Relaxed structures from a DFT study of these cases:
- an O vacancy with added N near the interface of amorphous Al2O3 on amorphous In3GaZn2O8
- an O vacancy near the interface of amorphous Al2O3 on amorphous In3GaZn2O8

They can include metastable forms and reference structures, such as a clean host or a free molecule. Learned potentials proposed many of the starting structures, and made any amorphous part.

A periodic cell (Al52Ga10In30NO157Zn20, charge +4, net moment 1 μB), relaxed in r2SCAN:
270
Lattice="11 0 0 0 11 0 0 0 26.1985" pbc="T T T"
O 0.395 10.118 0.217
In 8.357 3.593 0.345
O 7.604 9.442 0.272
Zn 6.941 0.216 0.61
In 2.588 3.736 0.584
Zn 3.614 0.345 0.694
O 5.607 7.147 0.693
Ga 5.755 5.256 1.048
O 6.014 3.219 1.093
In 9.481 9.178 1.088
O 9.209 5.28 1.19
In 3.511 7.483 1.151
O 1.35 7.751 1.195
In 0.153 6.009 1.358
O 3.876 5.201 1.465
Zn 0.085 2.461 1.629
O 3.309 9.72 1.721
O 3.311 2.009 1.818
O 9.205 2.38 1.801
Zn 1.406 9.906 1.938
O 1.083 4.045 2.241
O 5.912 10.995 2.274
O 9.036 10.642 2.549
O 0.912 0.937 2.643
In 5.475 1.983 2.574
O 9.361 7.657 2.567
O 6.447 5.496 2.838
Zn 8.402 5.891 2.859
O 4.064 7.399 3.205
Zn 4.089 4.718 3.351
Ga 2.514 1.739 3.529
Ga 10.466 0.177 3.573
Zn 8.748 2.789 3.583
O 0.691 6.539 3.579
O 0.423 9.531 3.669
In 4.132 9.561 3.652
In 7.311 10.558 3.861
O 7.165 1.813 3.971
O 4.431 2.943 4.04
Ga 10.463 7.888 3.982
O 9.476 4.466 4.172
In 0.666 4.514 4.285
Zn 2.495 6.985 4.331
In 5.959 6.992 4.341
O 3.277 0.301 4.439
O 5.979 9.083 4.399
O 2.898 5.164 4.759
O 1.629 2.659 4.888
O 10.156 1.306 5.008
O 8.004 6.864 4.986
O 2.901 8.617 5.321
O 8.746 9.866 5.309
Zn 1.168 9.415 5.515
In 5.804 2.417 5.601
O 10.671 8.047 5.826
In 8.546 5.067 5.944
O 6.647 4.242 5.958
O 6.638 0.581 6.171
Zn 0.781 1.63 6.338
O 5.135 6.75 6.259
Zn 3.367 0.363 6.385
In 8.741 0.628 6.367
O 0.708 4.935 6.375
In 2.633 4.006 6.5
In 8.595 8.195 6.62
O 4.002 2.212 6.667
O 1.221 10.746 6.916
N 8.976 3.029 6.994
Zn 0.325 6.628 7.076
In 3.908 8.128 7.154
O 10.164 2.825 7.277
Zn 5.668 5.228 7.295
O 9.288 6.285 7.513
O 4.231 10.191 7.636
O 1.685 2.587 7.87
O 1.714 7.837 7.878
O 7.143 8.78 7.962
O 3.958 4.616 8.148
In 6.305 10.762 8.077
Ga 0.889 9.54 8.319
O 8.386 0.675 8.387
In 3.803 2.488 8.768
O 10.138 9.198 8.828
O 5.863 1.739 8.87
O 6.764 4.772 8.912
In 7.659 2.777 9.046
Zn 8.592 5.57 9.229
O 4.423 7.901 9.213
In 0.309 3.1 9.401
O 9.369 3.833 9.794
Zn 2.15 7.465 9.825
In 6.555 8.112 9.891
O 1.793 9.583 9.929
In 3.928 9.942 9.914
O 3.354 0.929 10.01
O 10.938 1.144 9.998
In 4.706 5.207 10.093
In 9.238 0.038 10.207
O 6.062 10.178 10.171
Ga 10.107 8.056 10.345
O 8.465 7.171 10.356
O 1.898 3.815 10.453
O 0.417 6.825 10.58
Zn 1.569 0.44 10.666
O 4.583 3.226 10.736
Zn 5.805 1.499 10.895
O 7.9 1.619 10.92
O 3.131 6.364 11.076
O 5.98 6.455 11.151
O 9.805 9.495 11.536
Ga 3.016 2.86 11.709
In 1.364 5.364 11.921
O 3.758 9.498 12.032
In 9.025 2.905 12.124
Zn 7.838 6.441 12.161
O 2.055 1.394 12.274
In 4.501 7.435 12.345
O 10.789 3.911 12.433
O 5.257 1.206 12.699
O 7.901 4.602 12.665
O 6.267 8.539 12.679
Zn 5.505 10.313 12.848
O 2.91 4.212 12.916
O 10.012 1.304 13.259
Ga 9.918 8.97 13.32
O 8.715 7.559 13.512
Ga 0.823 1.448 13.602
In 2.452 9.432 13.64
O 0.62 8.37 13.715
O 0.803 5.68 14.003
O 3.385 7.498 14.022
Ga 5.905 2.04 14.176
Al 10.911 4.208 14.169
O 7.751 2.418 14.308
O 5.677 3.88 14.302
Al 7.483 4.253 14.342
Zn 3.867 4.526 14.444
O 1.334 10.954 14.53
In 7.149 8.507 14.597
O 0.909 2.881 14.74
O 6.369 10.464 14.665
O 9.41 9.926 14.835
Al 0.733 7.102 14.957
O 9.424 4.467 15.117
In 9.152 1.065 15.215
O 7.276 5.732 15.399
O 3.077 9.404 15.702
O 5.284 1.599 15.908
O 10.21 7.273 15.885
Al 3.644 7.661 15.864
O 4.057 5.805 15.951
Al 8.967 6.002 15.993
O 5.626 7.719 15.953
O 1.915 6.898 16.215
Al 1.832 10.547 16.228
Al 6.149 0.08 16.281
O 3.013 3.554 16.266
Al 9.771 8.979 16.33
Al 5.768 5.904 16.439
Al 1.229 2.653 16.506
O 8.088 8.482 16.64
O 10.388 2.067 16.695
Al 2.377 5.215 16.695
O 7.831 0.427 16.777
O 2.087 1.157 16.836
Al 4.565 2.908 16.917
O 0.304 9.751 16.914
O 0.644 4.342 17.038
O 5.742 4.222 17.242
Al 9.774 3.618 17.353
O 5.51 9.888 17.408
Al 6.545 8.322 17.502
O 8.906 5.218 17.587
O 8.044 2.929 17.801
O 3.856 7.804 17.848
O 6.62 6.459 17.997
Al 7.271 4.497 18.126
O 2.598 10.295 18.224
Al 7.924 1.272 18.324
Al 4.097 9.451 18.349
O 4.218 2.067 18.405
O 2.536 5.336 18.448
Al 0.842 9.661 18.642
Al 2.573 1.171 18.658
O 1.422 2.579 18.752
Al 2.707 7.007 18.904
Al 1.096 4.379 19.047
O 1.311 8.029 19.14
O 6.482 0.666 19.171
O 10.206 3.53 19.173
O 10.135 9.122 19.228
O 6.842 8.612 19.262
O 9.318 0.919 19.362
Al 10.88 1.874 19.503
O 0.061 5.771 19.539
O 0.765 0.219 19.557
Al 7.224 6.884 19.701
Al 10.655 7.474 19.814
Al 5.078 1.627 19.913
O 7.504 4.797 19.884
Al 9.421 5.056 19.964
O 8.944 6.856 20.069
O 4.544 9.436 20.151
Al 9.478 10.382 20.244
Al 6.395 10.076 20.28
O 3.361 0.967 20.368
O 3.452 6.855 20.493
O 1.865 4.287 20.832
O 5.89 2.934 20.915
O 5.947 6.478 20.892
O 7.98 10.247 21.089
O 0.424 1.927 21.257
Al 6.13 4.726 21.292
Al 4.819 7.837 21.295
Al 0.945 0.216 21.425
O 5.579 0.458 21.392
Al 3.824 10.601 21.442
Al 2.944 5.516 21.49
O 0.163 7.504 21.61
O 2.126 9.889 21.556
O 9.772 4.641 21.674
O 10.441 10.358 21.714
Al 1.408 3.096 22.04
O 6.13 8.856 22.018
Al 6.457 1.806 22.225
O 4.33 4.652 22.181
Al 1.769 8.29 22.427
Al 0.042 5.692 22.535
O 1.764 6.382 22.561
O 3.611 8.209 22.635
O 8.146 2.22 22.698
Al 7.575 9.552 22.654
O 7.165 4.84 22.816
Al 8.732 3.96 22.941
O 2.788 2.418 22.968
O 0.71 4.085 23.288
O 3.978 10.909 23.275
O 0.989 0.443 23.419
Al 10.476 10.019 23.427
Al 4.132 3.458 23.482
O 9.013 8.904 23.465
O 5.597 2.454 23.646
O 7.064 0.012 23.654
Al 2.642 0.869 23.84
O 9.959 6.012 23.843
O 0.774 8.83 23.881
Al 8.386 1.263 24.215
Al 6.575 5.762 24.233
O 5.004 6.395 24.167
Al 4.153 7.868 24.258
Al 5.393 10.752 24.324
Al 9.265 7.43 24.468
O 9.817 0.295 24.577
O 9.346 3.516 24.585
O 7.562 7.122 24.846
Al 0.077 3.895 24.906
O 5.362 9.077 24.88
Al 0.517 0.656 25.34
O 4.03 3.442 25.264
O 2.812 8.006 25.376
O 2.337 0.678 25.519
Al 5.716 2.642 25.531
O 7.494 1.812 25.647
O 6.64 4.608 25.572
Al 1.038 8.427 25.662
O 5.198 0.791 25.765
O 0.409 2.373 25.849
O 1.049 4.971 25.916
O 10.271 7.812 25.869
Al 6.555 8.187 25.861

A periodic cell (Al52Ga10In30NO157Zn20, charge +3), relaxed in r2SCAN:
270
Lattice="11 0 0 0 11 0 0 0 26.1985" pbc="T T T"
O 0.418 10.153 0.184
In 8.374 3.561 0.327
O 7.581 9.431 0.277
In 2.581 3.729 0.547
Zn 6.905 0.201 0.641
Zn 3.616 0.401 0.725
O 5.647 7.124 0.676
Ga 5.776 5.23 1.047
O 6.036 3.196 1.118
O 9.292 5.245 1.132
In 3.562 7.485 1.11
In 9.47 9.191 1.066
O 1.399 7.795 1.194
In 0.2 6.051 1.338
O 3.894 5.191 1.453
Zn 0.053 2.507 1.561
O 3.325 9.747 1.708
O 9.188 2.372 1.821
O 3.366 2.056 1.934
Zn 1.405 9.832 1.896
O 1.103 4.031 2.22
O 5.891 0.048 2.327
O 9.013 10.633 2.527
O 0.871 0.921 2.565
O 9.309 7.666 2.573
In 5.495 2.054 2.688
O 6.543 5.525 2.807
Zn 8.471 5.841 2.78
O 4.087 7.373 3.174
Zn 4.051 4.793 3.35
Ga 10.454 0.16 3.531
Ga 2.381 1.638 3.48
O 0.652 6.554 3.542
Zn 8.827 2.703 3.64
O 0.409 9.52 3.641
In 4.163 9.568 3.615
In 7.316 10.538 3.866
Ga 10.398 7.893 3.998
O 7.231 1.765 4.051
O 4.771 3.242 4.178
O 9.498 4.436 4.157
In 0.688 4.508 4.238
Zn 2.472 7.018 4.257
In 6.064 6.997 4.294
O 3.303 0.318 4.411
O 5.989 9.059 4.38
O 2.796 5.183 4.736
O 1.65 2.634 4.861
O 10.155 1.295 4.952
O 8.063 6.857 5.092
O 2.946 8.615 5.282
O 8.786 9.774 5.276
Zn 1.205 9.409 5.453
In 5.921 2.39 5.711
O 10.74 8.009 5.821
In 8.76 5.096 5.965
O 6.603 0.46 6.166
O 5.142 6.604 6.151
In 8.723 0.524 6.332
Zn 0.724 1.66 6.332
O 0.612 4.853 6.35
Zn 3.379 0.337 6.368
In 2.654 3.973 6.449
O 7.088 3.949 6.475
O 4.03 2.182 6.641
In 8.717 8.208 6.767
O 1.229 10.738 6.861
Zn 0.405 6.585 7.07
In 3.991 8.062 7.092
Zn 5.781 5.223 7.289
N 8.915 2.411 7.398
O 10.099 2.798 7.377
O 9.384 6.245 7.587
O 4.226 10.133 7.616
O 1.683 2.604 7.841
O 1.807 7.774 7.823
O 7.042 8.639 7.909
O 4.007 4.595 8.079
In 6.314 10.699 8.092
Ga 0.909 9.466 8.209
O 8.42 0.251 8.396
O 10.186 8.936 8.609
In 3.808 2.483 8.734
O 5.893 1.741 8.841
In 7.553 2.984 9.046
O 6.707 4.96 9.03
O 4.41 7.824 9.17
Zn 8.636 5.637 9.302
In 0.279 3.17 9.372
Zn 2.138 7.447 9.785
O 10.898 1.194 9.935
O 9.349 3.914 9.885
In 6.519 8.07 9.872
O 1.746 9.584 9.851
In 3.889 9.905 9.877
O 3.351 0.909 9.958
In 4.665 5.258 10.071
O 6.011 10.134 10.163
In 9.176 0.168 10.322
Ga 10.114 8.083 10.285
O 1.882 3.864 10.414
O 8.453 7.236 10.386
Zn 1.539 0.467 10.568
O 0.407 6.838 10.566
O 4.547 3.248 10.69
Zn 5.764 1.528 10.872
O 7.84 1.728 10.878
O 3.108 6.39 11.077
O 5.936 6.485 11.202
O 9.846 9.542 11.471
Ga 2.978 2.887 11.678
In 1.353 5.396 11.916
O 3.704 9.503 12.005
In 9.012 2.999 12.079
O 1.999 1.414 12.203
Zn 7.79 6.488 12.176
O 10.804 3.933 12.408
In 4.47 7.454 12.375
O 7.832 4.635 12.618
O 5.224 1.23 12.68
O 6.214 8.58 12.717
Zn 5.456 10.342 12.842
O 2.896 4.224 12.899
O 9.966 1.323 13.189
Ga 9.9 9.007 13.285
O 8.678 7.628 13.478
Ga 0.783 1.455 13.554
In 2.421 9.453 13.64
O 0.59 8.39 13.697
O 0.802 5.698 13.995
O 3.336 7.513 14.03
Al 10.903 4.229 14.144
Ga 5.876 2.048 14.177
O 7.72 2.439 14.292
O 5.647 3.89 14.277
Al 7.455 4.277 14.307
Zn 3.836 4.52 14.452
O 1.317 10.989 14.522
In 7.119 8.553 14.608
O 0.879 2.882 14.705
O 6.345 10.522 14.661
O 9.403 9.961 14.812
Al 0.706 7.121 14.947
O 9.372 4.52 14.976
In 9.111 1.094 15.194
O 7.239 5.758 15.365
O 3.04 9.418 15.696
O 10.163 7.287 15.847
O 5.248 1.619 15.913
O 4.03 5.815 15.949
Al 8.946 5.985 15.944
Al 3.609 7.671 15.879
O 5.596 7.736 15.953
O 1.879 6.908 16.212
Al 1.802 10.563 16.242
Al 6.122 0.105 16.294
O 2.986 3.563 16.256
Al 9.746 8.996 16.312
Al 5.747 5.915 16.433
Al 1.192 2.668 16.474
O 8.054 8.54 16.625
O 10.348 2.096 16.662
Al 2.337 5.225 16.701
O 7.806 0.45 16.779
O 2.03 1.177 16.855
Al 4.531 2.916 16.939
O 0.275 9.755 16.919
O 0.614 4.338 17.02
O 5.726 4.227 17.235
Al 9.76 3.601 17.431
O 5.476 9.899 17.401
O 8.875 5.184 17.516
Al 6.522 8.335 17.501
O 8.025 2.914 17.843
O 3.827 7.806 17.856
O 6.616 6.466 17.98
Al 7.259 4.492 18.124
O 2.575 10.301 18.206
Al 7.907 1.256 18.35
O 4.188 2.061 18.423
O 2.522 5.341 18.444
Al 4.072 9.454 18.36
Al 2.526 1.169 18.688
Al 0.82 9.654 18.66
O 1.405 2.604 18.798
Al 2.694 7.003 18.941
Al 1.102 4.404 19.101
O 6.464 0.643 19.186
O 10.178 3.531 19.225
O 1.313 8.039 19.162
O 6.824 8.614 19.254
O 10.14 9.13 19.274
O 9.316 0.92 19.376
O 0.033 5.781 19.502
O 0.774 0.236 19.564
Al 10.876 1.885 19.553
Al 7.217 6.886 19.692
Al 5.05 1.594 19.931
O 7.501 4.791 19.879
Al 10.663 7.484 19.929
Al 9.422 5.09 20.016
O 8.92 6.864 20.064
O 4.53 9.422 20.151
Al 6.383 10.055 20.309
Al 9.478 10.389 20.275
O 3.347 0.927 20.387
O 3.443 6.838 20.522
O 5.892 2.905 20.91
O 1.877 4.334 20.867
O 5.939 6.463 20.872
O 7.976 10.248 21.102
O 0.442 1.935 21.287
Al 6.123 4.711 21.282
Al 4.822 7.828 21.28
Al 0.951 0.218 21.45
O 5.559 0.427 21.416
Al 3.785 10.539 21.483
Al 2.965 5.537 21.601
O 0.162 7.471 21.644
O 2.084 9.864 21.567
O 9.775 4.722 21.729
O 10.416 10.432 21.754
O 6.162 8.829 21.988
Al 1.426 3.116 22.056
Al 6.45 1.781 22.218
O 4.384 4.633 22.188
Al 1.724 8.18 22.393
Al 0.173 5.795 22.539
O 3.643 8.289 22.596
O 8.149 2.18 22.681
Al 7.597 9.519 22.659
O 7.173 4.816 22.801
O 1.944 6.343 22.778
Al 8.731 3.913 22.898
O 2.816 2.427 22.965
O 0.717 4.083 23.277
O 3.962 10.915 23.319
Al 10.495 10.004 23.444
O 1.013 0.449 23.468
Al 4.162 3.45 23.486
O 9.03 8.875 23.492
O 5.615 2.427 23.657
O 7.068 10.979 23.661
Al 2.655 0.911 23.881
O 0.781 8.819 23.889
O 10.205 5.981 24.012
Al 8.37 1.224 24.206
Al 6.6 5.734 24.222
O 5.052 6.423 24.15
Al 4.153 7.873 24.21
Al 5.396 10.74 24.332
Al 9.347 7.392 24.48
O 9.814 0.296 24.581
O 9.296 3.579 24.563
O 7.631 7.068 24.841
Al 0.004 4.136 24.855
O 5.391 9.057 24.854
Al 0.499 0.747 25.326
O 4.058 3.435 25.273
O 2.852 8.048 25.375
Al 5.735 2.628 25.546
O 2.332 0.851 25.578
O 7.5 1.787 25.648
O 6.634 4.581 25.571
Al 1.071 8.457 25.641
O 5.201 0.776 25.781
O 0.338 2.485 25.809
Al 6.583 8.151 25.816
O 1.115 5.037 25.925
O 10.299 7.824 25.913

A periodic cell (Al52Ga10In30NO157Zn20, charge +3), relaxed in r2SCAN:
270
Lattice="11 0 0 0 11 0 0 0 26.1985" pbc="T T T"
O 0.365 10.203 0.184
In 8.355 3.562 0.328
O 7.528 9.496 0.297
In 2.577 3.839 0.567
Zn 3.565 0.528 0.726
O 5.636 7.155 0.672
Zn 6.837 0.248 0.787
Ga 5.761 5.264 1.04
O 9.265 5.285 1.035
In 3.535 7.53 1.062
In 9.404 9.241 1.108
O 5.993 3.238 1.169
In 0.144 6.153 1.218
O 1.381 7.87 1.156
Zn 10.995 2.577 1.537
O 3.892 5.258 1.502
O 3.295 9.82 1.609
O 9.141 2.41 1.871
Zn 1.38 9.863 1.899
O 3.342 2.161 1.974
O 1.032 4.13 2.115
O 5.834 0.223 2.464
O 0.835 0.965 2.503
O 9.296 7.669 2.565
O 8.923 10.646 2.633
Zn 8.522 5.773 2.749
In 5.391 2.24 2.822
O 6.55 5.551 2.801
O 4.058 7.485 3.115
In 4.365 9.694 3.382
Ga 10.406 0.269 3.499
Ga 2.316 1.616 3.452
Zn 4.144 5.147 3.464
O 0.693 6.686 3.454
Zn 8.83 2.744 3.725
O 0.362 9.614 3.657
Ga 10.403 7.937 3.978
O 7.143 1.923 4.132
O 9.445 4.544 4.081
In 0.703 4.668 4.086
O 6.178 9.08 4.096
In 6.299 7.09 4.231
Zn 2.468 7.227 4.216
In 7.361 10.745 4.19
O 3.361 0.338 4.289
O 4.75 3.51 4.428
O 1.67 2.782 4.726
O 10.085 1.481 4.846
O 2.683 5.356 4.78
O 8.215 6.921 5.171
O 2.932 8.798 5.308
Zn 1.183 9.544 5.478
O 8.826 10.034 5.609
In 5.926 2.278 5.806
O 4.976 6.695 5.776
O 10.809 8.006 5.794
O 6.064 0.181 6.004
Zn 3.941 0.046 6.137
In 3.071 3.779 6.099
In 9.082 5.19 6.067
O 0.214 4.83 6.164
Zn 0.397 2.722 6.252
O 4.048 1.942 6.608
In 9.749 0.481 6.763
O 7.402 3.256 6.837
In 8.842 8.248 6.787
Zn 0.512 6.549 7.043
In 3.873 7.99 7.03
O 0.712 10.634 6.987
N 7.295 4.657 7.225
Zn 5.571 5.578 7.159
O 9.978 2.433 7.544
O 1.818 2.89 7.667
O 9.649 6.434 7.769
O 7.128 8.576 7.842
O 4.181 9.946 7.772
O 4.194 4.395 7.893
O 1.788 7.745 7.92
In 6.408 10.575 8.018
O 8.394 0.344 8.395
Ga 0.857 9.438 8.351
In 3.899 2.391 8.644
O 4.844 6.937 8.612
O 7.329 4.633 8.654
In 8.066 2.493 8.82
O 5.972 1.575 8.87
O 10.12 9.076 8.902
In 0.388 2.92 9.217
Zn 9.077 5.462 9.366
In 6.533 7.778 9.682
O 10.954 0.984 9.944
In 4.404 5.242 9.937
Zn 1.926 7.487 9.92
O 1.843 9.524 9.925
O 3.203 1.012 9.978
O 9.544 3.697 9.954
In 3.939 10.097 9.967
O 5.988 9.793 10.059
In 9.234 10.942 10.31
O 1.873 3.79 10.4
O 8.414 7.022 10.401
Ga 9.998 7.967 10.416
O 4.583 3.254 10.593
O 0.293 6.717 10.654
Zn 1.511 0.357 10.769
O 7.985 1.585 10.876
Zn 5.958 1.757 10.87
O 3.041 6.454 11.033
O 5.865 6.296 11.099
Ga 3.01 2.807 11.589
O 9.792 9.408 11.603
In 1.344 5.274 11.95
O 3.784 9.465 12.018
In 9.108 2.915 12.066
Zn 7.727 6.4 12.206
O 2.079 1.361 12.3
In 4.519 7.358 12.354
O 10.851 3.863 12.525
O 5.39 1.15 12.595
O 7.895 4.54 12.646
O 6.282 8.409 12.723
O 2.995 4.183 12.809
Zn 5.587 10.239 12.788
O 10.029 1.262 13.248
Ga 9.919 8.882 13.39
Ga 0.837 1.405 13.634
O 8.709 7.481 13.551
O 0.636 8.303 13.725
In 2.477 9.382 13.659
O 3.395 7.463 14.015
O 0.883 5.61 14.069
Ga 5.916 1.962 14.157
O 7.751 2.357 14.335
O 5.669 3.8 14.262
Al 7.485 4.184 14.329
Al 10.944 4.163 14.255
Zn 3.847 4.42 14.437
O 1.348 10.895 14.54
In 7.142 8.447 14.636
O 6.362 10.419 14.644
O 0.934 2.816 14.784
O 9.411 9.876 14.872
Al 0.74 7.053 14.989
O 9.404 4.438 15.083
In 9.154 1.026 15.228
O 7.248 5.674 15.378
O 3.089 9.356 15.708
O 5.257 1.537 15.888
O 4.046 5.747 15.923
O 10.201 7.224 15.889
Al 3.648 7.61 15.881
Al 8.944 5.952 15.978
O 5.613 7.663 15.963
O 1.926 6.877 16.239
Al 6.137 0.028 16.272
O 3.012 3.507 16.274
Al 1.839 10.488 16.26
Al 5.752 5.839 16.438
Al 9.764 8.924 16.375
Al 1.223 2.613 16.566
O 10.369 2.037 16.714
Al 2.366 5.174 16.696
O 8.073 8.425 16.657
O 7.811 0.382 16.784
O 2.066 1.105 16.857
Al 4.549 2.836 16.934
O 0.301 9.696 16.931
O 0.625 4.319 17.006
O 5.729 4.156 17.238
Al 9.755 3.578 17.398
O 5.496 9.838 17.396
Al 6.52 8.264 17.517
O 8.87 5.161 17.56
O 8.027 2.873 17.829
O 3.859 7.751 17.865
O 6.597 6.402 17.996
Al 7.253 4.442 18.142
O 2.592 10.236 18.213
Al 7.9 1.215 18.345
O 4.195 1.991 18.422
O 2.531 5.301 18.442
Al 4.093 9.403 18.36
Al 2.529 1.108 18.695
O 1.409 2.575 18.728
Al 0.833 9.617 18.67
Al 2.696 6.965 18.933
Al 1.099 4.38 19.09
O 6.461 0.607 19.196
O 10.187 3.506 19.203
O 1.313 7.999 19.167
O 6.815 8.567 19.265
O 10.138 9.107 19.264
O 9.314 0.882 19.365
O 0.794 0.222 19.532
Al 10.869 1.854 19.507
O 0.036 5.754 19.509
Al 7.207 6.837 19.703
Al 5.041 1.553 19.946
O 7.487 4.746 19.895
Al 10.653 7.455 19.923
Al 9.416 5.059 19.993
O 8.914 6.832 20.04
O 4.527 9.395 20.152
Al 6.372 10.019 20.314
Al 9.456 10.357 20.27
O 3.329 0.895 20.403
O 3.44 6.81 20.519
O 1.878 4.302 20.849
O 5.859 2.874 20.93
O 5.928 6.432 20.879
O 7.961 10.227 21.108
O 0.444 1.927 21.243
Al 6.095 4.683 21.297
Al 4.814 7.801 21.277
Al 0.947 0.215 21.424
O 5.539 0.394 21.425
Al 3.772 10.499 21.504
Al 2.944 5.518 21.595
O 0.124 7.474 21.642
O 2.06 9.85 21.561
O 9.742 4.721 21.721
O 10.41 10.432 21.732
Al 1.399 3.109 22.049
O 6.152 8.803 21.992
Al 6.415 1.751 22.246
O 4.362 4.626 22.203
Al 1.691 8.177 22.388
Al 0.137 5.8 22.53
O 3.628 8.304 22.575
O 8.111 2.181 22.69
Al 7.563 9.529 22.674
O 7.139 4.815 22.812
O 1.915 6.341 22.753
Al 8.693 3.911 22.887
O 2.785 2.438 22.976
O 0.673 4.085 23.255
O 3.932 10.92 23.343
Al 10.471 10.04 23.431
O 0.978 0.459 23.456
Al 4.135 3.45 23.506
O 9.006 8.905 23.502
O 7.025 0.004 23.661
O 5.578 2.415 23.683
Al 2.616 0.919 23.88
O 0.743 8.837 23.877
O 10.186 6.008 24.013
O 5.031 6.446 24.147
Al 8.325 1.244 24.228
Al 6.578 5.75 24.229
Al 4.142 7.903 24.191
Al 5.365 10.776 24.371
Al 9.327 7.419 24.483
O 9.779 0.327 24.566
O 9.253 3.607 24.552
Al 10.967 4.162 24.838
O 7.609 7.095 24.844
O 5.373 9.081 24.852
Al 0.447 0.791 25.323
O 4.037 3.467 25.295
O 2.824 8.082 25.335
O 2.276 0.909 25.573
Al 5.709 2.65 25.582
O 6.6 4.59 25.578
Al 1.043 8.528 25.627
O 7.464 1.804 25.68
O 5.175 0.807 25.821
O 0.259 2.523 25.797
Al 6.57 8.189 25.819
O 1.11 5.088 25.86
O 10.26 7.869 25.928
